Relaxed structures from a DFT study of the reaction O-Zr(C5H5)(NMe2)2* → O-ZrH(C5H5)(NMe2)* + MeN=CH2 (β-hydride elimination; following O-H* + ZrCp(NMe2)3 → O-Zr(C5H5)(NMe2)2* + HNMe2; the grafted Zr is bonded to one O of the surface) on α-cristobalite SiO2(101) with 4.9 single silanols per nm²

They can include metastable forms and reference structures, such as a clean host or a free molecule. Learned potentials proposed many of the starting structures, and made any amorphous part.

A slab (C7H27NO64Si32Zr), relaxed in r2SCAN+rVV10 with the first 40 atoms held:
132
Lattice="12.8567 0 0 -2.0524 12.6918 0 0 0 25" pbc="T T F"
H 7.08 2.814 6
H 3.353 5.987 6
H -0.375 9.16 6
H 8.755 12.333 6
H 1.73 0.184 6.474
H 10.859 3.357 6.474
H 7.132 6.53 6.474
H 3.405 9.703 6.474
O 5.86 1.102 7.332
O 2.133 4.275 7.332
O 11.262 7.448 7.332
O 7.535 10.621 7.332
Si 6.589 2.542 7.355
Si 2.862 5.715 7.355
Si -0.866 8.888 7.355
Si 8.264 12.061 7.355
Si 2.254 0.295 7.843
O 9.267 0.518 7.774
Si 11.383 3.467 7.843
O 5.539 3.691 7.774
Si 7.656 6.64 7.843
O 1.812 6.864 7.774
Si 3.929 9.813 7.843
O 10.941 10.037 7.774
O 0 2.816 7.898
O 9.129 5.989 7.898
O 5.402 9.162 7.898
O 1.675 12.335 7.898
Si 5.232 0.017 8.345
O 2.383 1.84 8.29
Si 1.505 3.19 8.345
O 11.512 5.013 8.29
Si 10.634 6.363 8.345
O 7.785 8.186 8.29
Si 6.907 9.536 8.345
O 4.058 11.358 8.29
O 7.806 2.577 8.414
O 4.078 5.75 8.414
O 0.351 8.923 8.414
O 9.481 12.096 8.414
Si 10.775 11.238 8.848
Si 9.11 1.721 8.852
O 10.408 2.68 8.862
Si 5.377 4.891 8.852
O 6.679 5.847 8.864
Si 1.65 8.064 8.852
O 2.952 9.02 8.865
O -0.774 12.187 8.866
O 5.241 0.638 9.842
O 1.526 3.847 9.812
O 10.68 7.012 9.819
O 6.912 10.176 9.828
O 5.191 4.297 10.343
O 1.46 7.473 10.345
O 10.523 10.664 10.336
O 8.959 1.152 10.355
O 0.151 2.122 11.234
O 9.222 5.334 11.202
Si 4.609 0.387 11.309
Si 0.883 3.569 11.256
Si 10.008 6.748 11.253
O 5.482 8.521 11.264
Si 6.272 9.936 11.289
O 1.753 11.67 11.263
O -0.171 4.741 11.61
O 8.986 7.946 11.593
O 3.604 1.597 11.691
O 5.274 11.141 11.671
Si 9.443 1.374 11.887
Si 5.691 4.516 11.869
Si 1.944 7.667 11.878
Si 11.059 10.824 11.852
O -0.334 10.163 11.972
O 7.166 3.905 12.101
O 3.418 7.058 12.116
O 10.916 0.765 12.155
O 5.813 6.086 12.216
O 9.564 2.943 12.258
Si 8.705 4.303 12.347
O 2.046 9.228 12.272
Si 1.182 10.594 12.333
O -1.644 12.379 12.272
O 5.769 0.371 12.435
Si 12.476 1.094 12.376
O 2.06 3.631 12.355
O 11.162 6.752 12.389
Si 4.962 7.449 12.368
O 7.457 9.931 12.39
Si -0.379 5.881 12.743
O 8.38 0.619 12.829
Si 3.365 2.774 12.784
O 4.657 3.746 12.846
O 0.9 6.868 12.827
Si 8.763 9.057 12.751
O 10.043 10.047 12.846
Si 5.084 12.277 12.819
O -0.104 1.77 13.838
O 8.909 5.02 13.803
O 1.298 11.233 13.802
O 5.143 8.068 13.858
H 0.832 1.833 14.092
H 6.047 8.259 14.138
O 2.926 2.192 14.231
H 9.808 4.973 14.156
O -0.722 5.176 14.174
H 8.668 7.378 14.222
O 8.446 8.315 14.166
H -0.361 4.295 14.322
O 5.025 11.673 14.312
H 4.346 11.049 14.618
H 3.549 1.67 14.796
H -1.47 12.167 15.17
H 2.759 8.45 15.502
H 4.289 0.769 15.703
Zr 1.629 11.666 15.678
H -0.776 9.717 15.999
C -0.862 11.942 16.034
H 4.34 8.664 16.243
N 3.125 10.387 16.194
C 3.287 8.954 16.312
C -0.485 10.647 16.467
H 1.709 1.263 16.826
C 1.787 0.189 16.901
H 4.876 11.219 17.059
C 3.797 11.146 17.234
H 3.449 12.201 17.229
H 2.896 8.59 17.274
C 0.326 10.787 17.623
C 0.467 12.167 17.884
H 0.763 9.98 18.193
H 3.611 10.736 18.236
H 1.044 12.609 18.683

A slab (C7H27NO64Si32Zr), relaxed in r2SCAN+rVV10 with the first 40 atoms held:
132
Lattice="12.8567 0 0 -2.0524 12.6918 0 0 0 25" pbc="T T F"
H 7.08 2.814 6
H 3.353 5.987 6
H -0.375 9.16 6
H 8.755 12.333 6
H 1.73 0.184 6.474
H 10.859 3.357 6.474
H 7.132 6.53 6.474
H 3.405 9.703 6.474
O 5.86 1.102 7.332
O 2.133 4.275 7.332
O 11.262 7.448 7.332
O 7.535 10.621 7.332
Si 6.589 2.542 7.355
Si 2.862 5.715 7.355
Si -0.866 8.888 7.355
Si 8.264 12.061 7.355
Si 2.254 0.295 7.843
O 9.267 0.518 7.774
Si 11.383 3.467 7.843
O 5.539 3.691 7.774
Si 7.656 6.64 7.843
O 1.812 6.864 7.774
Si 3.929 9.813 7.843
O 10.941 10.037 7.774
O 0 2.816 7.898
O 9.129 5.989 7.898
O 5.402 9.162 7.898
O 1.675 12.335 7.898
Si 5.232 0.017 8.345
O 2.383 1.84 8.29
Si 1.505 3.19 8.345
O 11.512 5.013 8.29
Si 10.634 6.363 8.345
O 7.785 8.186 8.29
Si 6.907 9.536 8.345
O 4.058 11.358 8.29
O 7.806 2.577 8.414
O 4.078 5.75 8.414
O 0.351 8.923 8.414
O 9.481 12.096 8.414
Si 10.776 11.238 8.849
Si 9.108 1.721 8.851
O 10.408 2.678 8.863
Si 5.377 4.892 8.858
O 6.681 5.847 8.863
Si 1.649 8.064 8.852
O 2.953 9.019 8.865
O -0.774 12.188 8.866
O 5.219 0.62 9.849
O 1.536 3.859 9.806
O 10.67 7.009 9.82
O 6.95 10.169 9.824
O 1.447 7.477 10.345
O 10.535 10.668 10.339
O 8.94 1.155 10.355
O 5.192 4.336 10.367
O 0.155 2.127 11.194
Si 0.884 3.575 11.245
O 9.208 5.34 11.216
O 5.475 8.514 11.232
Si 4.613 0.392 11.333
Si 9.999 6.752 11.257
Si 6.275 9.925 11.261
O 1.76 11.679 11.364
O -0.179 4.74 11.599
O 8.982 7.956 11.599
O 5.272 11.145 11.579
O 3.617 1.609 11.71
Si 9.433 1.373 11.883
Si 5.673 4.541 11.903
Si 1.925 7.667 11.88
Si 11.06 10.843 11.858
O -0.339 10.181 12.008
O 10.912 0.776 12.124
O 7.148 3.933 12.138
O 3.406 7.064 12.099
Si 12.469 1.118 12.348
O 9.535 2.939 12.266
O 5.793 6.109 12.289
O 2.035 9.22 12.289
O -1.649 12.403 12.265
O 5.812 0.41 12.421
O 2.052 3.63 12.354
Si 8.695 4.312 12.366
O 11.157 6.754 12.388
Si 4.939 7.475 12.36
O 7.427 9.925 12.397
Si 1.177 10.588 12.417
Si -0.39 5.872 12.74
O 8.395 0.584 12.832
Si 3.353 2.775 12.806
O 0.892 6.854 12.828
Si 8.752 9.07 12.752
O 10.018 10.078 12.838
Si 5.095 12.251 12.755
O 4.636 3.762 12.87
O -0.144 1.841 13.792
O 8.924 5.021 13.82
O 5.102 8.193 13.823
O 1.273 11.147 13.914
H 0.784 1.921 14.07
H 4.872 10.534 14.142
O 2.878 2.192 14.239
H 9.83 4.975 14.159
O -0.742 5.154 14.161
H 5.995 8.18 14.194
O 8.44 8.337 14.173
O 4.96 11.494 14.182
H -0.407 4.259 14.291
H 8.72 7.418 14.259
H 3.378 1.597 14.839
H -0.717 12.593 14.937
H 10.725 11.54 14.97
H 3.329 9.11 15.524
C -1.41 12.062 15.611
Zr 1.223 11.383 15.883
H 3.682 0.553 16.042
H 0.117 0.146 16.179
C 2.958 9.68 16.365
H 4.31 11.446 16.421
N -0.685 11.144 16.478
H 10.552 9.825 16.702
C 3.486 10.899 16.852
H 1.217 8.465 17.05
C 1.84 9.339 17.171
C -1.568 10.367 17.311
H -1.004 9.638 17.892
H 10.73 11.008 18.006
C 2.702 11.306 17.958
C 1.695 10.341 18.161
H 2.843 12.21 18.529
H 0.926 10.381 18.916

A slab (C7H27NO64Si32Zr), relaxed in r2SCAN+rVV10 with the first 40 atoms held:
132
Lattice="12.8567 0 0 -2.0524 12.6918 0 0 0 25" pbc="T T F"
H 7.08 2.814 6
H 3.353 5.987 6
H -0.375 9.16 6
H 8.755 12.333 6
H 1.73 0.184 6.474
H 10.859 3.357 6.474
H 7.132 6.53 6.474
H 3.405 9.703 6.474
O 5.86 1.102 7.332
O 2.133 4.275 7.332
O 11.262 7.448 7.332
O 7.535 10.621 7.332
Si 6.589 2.542 7.355
Si 2.862 5.715 7.355
Si -0.866 8.888 7.355
Si 8.264 12.061 7.355
Si 2.254 0.295 7.843
O 9.267 0.518 7.774
Si 11.383 3.467 7.843
O 5.539 3.691 7.774
Si 7.656 6.64 7.843
O 1.812 6.864 7.774
Si 3.929 9.813 7.843
O 10.941 10.037 7.774
O 0 2.816 7.898
O 9.129 5.989 7.898
O 5.402 9.162 7.898
O 1.675 12.335 7.898
Si 5.232 0.017 8.345
O 2.383 1.84 8.29
Si 1.505 3.19 8.345
O 11.512 5.013 8.29
Si 10.634 6.363 8.345
O 7.785 8.186 8.29
Si 6.907 9.536 8.345
O 4.058 11.358 8.29
O 7.806 2.577 8.414
O 4.078 5.75 8.414
O 0.351 8.923 8.414
O 9.481 12.096 8.414
Si 10.775 11.238 8.848
Si 9.109 1.721 8.852
O 10.408 2.679 8.862
Si 5.377 4.892 8.854
O 6.68 5.847 8.863
Si 1.65 8.063 8.853
O 2.952 9.021 8.864
O -0.773 12.187 8.867
O 5.218 0.622 9.847
O 1.537 3.857 9.808
O 10.675 7.012 9.819
O 6.935 10.177 9.824
O 1.463 7.472 10.346
O 10.524 10.669 10.339
O 8.948 1.157 10.357
O 5.193 4.32 10.356
O 0.161 2.127 11.203
Si 0.887 3.578 11.248
O 9.21 5.344 11.209
O 5.467 8.531 11.239
Si 4.612 0.41 11.331
Si 10.002 6.754 11.254
Si 6.271 9.939 11.27
O 1.76 11.695 11.376
O -0.178 4.743 11.597
O 8.985 7.959 11.591
O 5.277 11.157 11.618
O 3.611 1.627 11.694
Si 9.439 1.38 11.887
Si 5.682 4.538 11.887
Si 1.937 7.668 11.882
Si 11.055 10.836 11.855
O -0.341 10.174 11.984
O 10.919 0.783 12.135
O 7.155 3.925 12.123
O 3.417 7.073 12.125
O 5.811 6.109 12.245
O 9.548 2.948 12.262
O 2.038 9.227 12.277
O -1.65 12.393 12.27
O 5.812 0.446 12.413
Si 12.477 1.115 12.354
O 2.052 3.641 12.36
Si 8.698 4.314 12.358
O 11.159 6.756 12.387
Si 4.958 7.473 12.362
O 7.435 9.932 12.396
Si 1.169 10.586 12.401
Si -0.386 5.876 12.737
Si 8.753 9.067 12.749
O 8.398 0.601 12.837
Si 3.359 2.789 12.799
O 0.895 6.859 12.825
O 10.025 10.066 12.846
Si 5.083 12.282 12.777
O 4.642 3.776 12.862
O -0.109 1.818 13.804
O 8.918 5.03 13.811
O 5.171 8.151 13.834
O 1.246 11.121 13.911
H 0.825 1.873 14.069
O 2.911 2.193 14.235
H 9.818 4.971 14.162
O -0.735 5.16 14.16
H 8.706 7.399 14.237
H 6.078 8.131 14.169
O 8.429 8.32 14.161
O 4.88 11.574 14.219
H -0.385 4.273 14.299
H 5.01 10.622 14.259
H 3.47 1.607 14.805
H -1.707 12.265 14.905
H 3.138 9.602 15.041
H 4.038 0.623 15.82
Zr 1.247 11.566 15.827
C -1.231 12.051 15.849
H -1.368 9.833 15.966
C 3.357 9.515 16.109
H 4.434 9.679 16.245
H 3.138 8.48 16.404
C -1.041 10.766 16.405
H 1.44 1.372 16.576
C 1.405 0.303 16.722
N 2.58 10.466 16.892
C -0.375 10.92 17.65
C -0.129 12.293 17.841
H -0.091 10.121 18.317
C 2.83 10.303 18.306
H 3.892 10.467 18.53
H 2.577 9.288 18.646
H 2.441 0.049 18.677
H 2.253 11.019 18.89

A slab (C7H27NO64Si32Zr), relaxed in r2SCAN+rVV10 with the first 40 atoms held:
132
Lattice="12.8567 0 0 -2.0524 12.6918 0 0 0 25" pbc="T T F"
H 7.08 2.814 6
H 3.353 5.987 6
H -0.375 9.16 6
H 8.755 12.333 6
H 1.73 0.184 6.474
H 10.859 3.357 6.474
H 7.132 6.53 6.474
H 3.405 9.703 6.474
O 5.86 1.102 7.332
O 2.133 4.275 7.332
O 11.262 7.448 7.332
O 7.535 10.621 7.332
Si 6.589 2.542 7.355
Si 2.862 5.715 7.355
Si -0.866 8.888 7.355
Si 8.264 12.061 7.355
Si 2.254 0.294 7.843
O 9.266 0.518 7.774
Si 11.383 3.467 7.843
O 5.539 3.691 7.774
Si 7.656 6.64 7.843
O 1.812 6.864 7.774
Si 3.929 9.813 7.843
O 10.942 10.037 7.774
O 0 2.816 7.898
O 9.129 5.989 7.898
O 5.402 9.162 7.898
O 1.675 12.335 7.898
Si 5.232 0.017 8.345
O 2.383 1.84 8.29
Si 1.505 3.19 8.345
O 11.512 5.013 8.29
Si 10.634 6.363 8.345
O 7.785 8.186 8.29
Si 6.907 9.536 8.345
O 4.058 11.358 8.29
O 7.806 2.577 8.414
O 4.078 5.75 8.414
O 0.351 8.923 8.414
O 9.48 12.096 8.414
Si 9.104 1.72 8.849
Si 10.776 11.239 8.846
O 10.409 2.672 8.865
Si 5.38 4.894 8.851
O 6.681 5.85 8.863
Si 1.649 8.065 8.854
O 2.953 9.018 8.864
O -0.774 12.189 8.867
O 5.233 0.626 9.847
O 1.538 3.803 9.837
O 10.679 7.007 9.822
O 6.952 10.176 9.821
O 8.885 1.15 10.341
O 10.537 10.664 10.336
O 5.209 4.328 10.353
O 1.453 7.492 10.354
O 9.285 5.284 11.215
O 5.49 8.495 11.206
Si 4.619 0.382 11.324
O 0.12 2.117 11.278
Si 0.905 3.534 11.293
Si 10.029 6.72 11.263
Si 6.281 9.908 11.256
O 1.758 11.669 11.308
O -0.125 4.737 11.631
O 8.978 7.893 11.615
O 5.266 11.11 11.596
O 3.624 1.596 11.711
Si 9.417 1.322 11.859
Si 5.716 4.541 11.877
Si 1.948 7.679 11.886
Si 11.059 10.816 11.854
O 10.885 0.672 12.004
O -0.331 10.165 12.001
O 7.189 3.923 12.101
O 3.426 7.066 12.092
O 9.562 2.879 12.273
O 5.831 6.107 12.261
Si 4.965 7.465 12.347
O 2.052 9.234 12.304
O -1.663 12.363 12.31
O 5.803 0.365 12.426
Si 12.408 1.058 12.368
O 2.064 3.561 12.416
Si 8.74 4.264 12.359
O 11.191 6.751 12.391
O 7.44 9.896 12.384
Si 1.186 10.598 12.383
Si 8.751 9.028 12.747
O 8.388 0.551 12.832
Si 3.42 2.763 12.824
O 4.676 3.776 12.838
Si -0.352 5.876 12.757
O 0.918 6.873 12.845
O 10.03 10.02 12.823
Si 5.089 12.215 12.772
O 12.549 1.73 13.841
O 8.956 4.97 13.816
O 5.132 8.178 13.807
O 1.281 11.231 13.859
H 9.857 4.922 14.165
O -0.706 5.176 14.187
H 6.03 8.196 14.163
O 8.431 8.324 14.18
H 4.784 10.536 14.2
O 4.975 11.481 14.212
O 3.304 2.192 14.33
H 8.729 7.415 14.297
H -0.319 4.309 14.354
H 0.248 1.232 14.476
H -1.143 9.21 14.508
H 2.502 1.723 14.616
H 4.949 0.116 15.193
H 1.436 0.521 15.245
C -1.029 9.681 15.473
H 10.192 11.189 15.483
Zr 0.484 11.688 15.612
C 11.035 10.735 15.981
C 4.987 0.327 16.267
H 0.744 8.64 16.324
H 5.101 1.411 16.372
C -0.028 9.389 16.427
H 3.826 12.52 16.661
N 1.725 12.554 16.944
C -1.329 11.069 17.272
C -0.229 10.236 17.549
H -1.721 11.846 17.912
C 3.827 0.125 18.363
H 0.375 10.246 18.443
H 3.98 1.195 18.55
H 2.606 12.28 18.84
H 0.845 12.521 18.847

A slab (C7H27NO64Si32Zr), relaxed in r2SCAN+rVV10 with the first 40 atoms held:
132
Lattice="12.8567 0 0 -2.0524 12.6918 0 0 0 25" pbc="T T F"
H 7.08 2.814 6
H 3.353 5.987 6
H -0.375 9.16 6
H 8.755 12.333 6
H 1.73 0.184 6.474
H 10.859 3.357 6.474
H 7.132 6.53 6.474
H 3.405 9.703 6.474
O 5.86 1.102 7.332
O 2.133 4.275 7.332
O 11.262 7.448 7.332
O 7.535 10.621 7.332
Si 6.589 2.542 7.355
Si 2.862 5.715 7.355
Si -0.866 8.888 7.355
Si 8.264 12.061 7.355
Si 2.254 0.294 7.843
O 9.266 0.518 7.774
Si 11.383 3.467 7.843
O 5.539 3.691 7.774
Si 7.656 6.64 7.843
O 1.812 6.864 7.774
Si 3.929 9.813 7.843
O 10.942 10.037 7.774
O 0 2.816 7.898
O 9.129 5.989 7.898
O 5.402 9.162 7.898
O 1.675 12.335 7.898
Si 5.232 0.017 8.345
O 2.383 1.84 8.29
Si 1.505 3.19 8.345
O 11.512 5.013 8.29
Si 10.634 6.363 8.345
O 7.785 8.186 8.29
Si 6.907 9.536 8.345
O 4.058 11.358 8.29
O 7.806 2.577 8.414
O 4.078 5.75 8.414
O 0.351 8.923 8.414
O 9.48 12.096 8.414
Si 9.108 1.721 8.849
Si 5.379 4.891 8.849
Si 10.774 11.239 8.849
O 10.409 2.676 8.863
O 6.678 5.849 8.863
Si 1.649 8.063 8.854
O 2.951 9.021 8.865
O -0.772 12.186 8.867
O 5.231 0.622 9.841
O 1.564 3.836 9.822
O 10.686 7.017 9.816
O 6.899 10.181 9.83
O 5.206 4.283 10.335
O 1.463 7.47 10.347
O 10.513 10.682 10.341
O 8.936 1.153 10.35
O 0.202 2.085 11.196
O 9.244 5.327 11.194
Si 4.64 0.404 11.325
Si 0.922 3.536 11.264
Si 10.031 6.741 11.256
O 5.496 8.543 11.303
Si 6.295 9.951 11.31
O 1.835 11.667 11.404
O -0.144 4.697 11.618
O 9.011 7.933 11.616
O 3.614 1.604 11.67
O 5.314 11.159 11.733
Si 11.089 10.82 11.845
Si 9.471 1.372 11.863
Si 5.724 4.513 11.851
Si 1.964 7.64 11.879
O -0.301 10.161 11.893
O 10.941 0.739 12.064
O 7.195 3.891 12.087
O 3.444 7.032 12.085
O 9.608 2.939 12.236
O 5.854 6.085 12.178
Si 12.488 1.078 12.336
Si 8.735 4.292 12.336
O 2.059 9.193 12.301
O -1.615 12.37 12.298
O 5.848 0.506 12.392
O 2.065 3.574 12.409
O 11.198 6.729 12.376
Si 4.982 7.431 12.367
O 7.504 9.944 12.385
Si 1.189 10.553 12.39
Si -0.354 5.845 12.742
Si 3.413 2.76 12.789
O 4.683 3.758 12.832
O 0.932 6.821 12.829
Si 8.798 9.059 12.761
O 10.091 10.031 12.848
Si 5.103 12.34 12.823
O 8.445 0.624 12.851
O -0.181 1.815 13.785
O 8.935 4.997 13.796
O 5.142 7.988 13.881
O 1.155 11.087 13.904
H 0.726 1.845 14.118
H 9.836 4.959 14.148
O -0.707 5.141 14.171
H 6.036 8.175 14.193
O 8.468 8.34 14.184
O 3.094 2.13 14.253
H -0.409 4.231 14.283
H 8.712 7.411 14.267
O 4.858 11.718 14.295
H 3.77 1.607 14.712
H 4.216 12.192 14.852
H -0.556 12.649 14.93
H 3.913 9.365 15.162
H 4.739 0.147 15.68
H 1.598 8.173 15.781
Zr 1.545 11.295 15.826
H -1.936 12.14 15.903
C -0.962 12.645 15.948
C 3.318 9.559 16.042
H 0.922 0.997 16.243
C 2.092 8.937 16.365
N -0.049 11.981 16.871
C 3.6 10.513 17.05
H 4.471 11.149 17.089
C 1.622 9.496 17.584
C 2.557 10.464 18.007
H 0.705 9.23 18.087
H -1.562 11.403 18.219
C -0.601 11.936 18.204
H 1.267 0.258 18.582
H 2.48 11.082 18.89
H 0.081 11.439 18.892
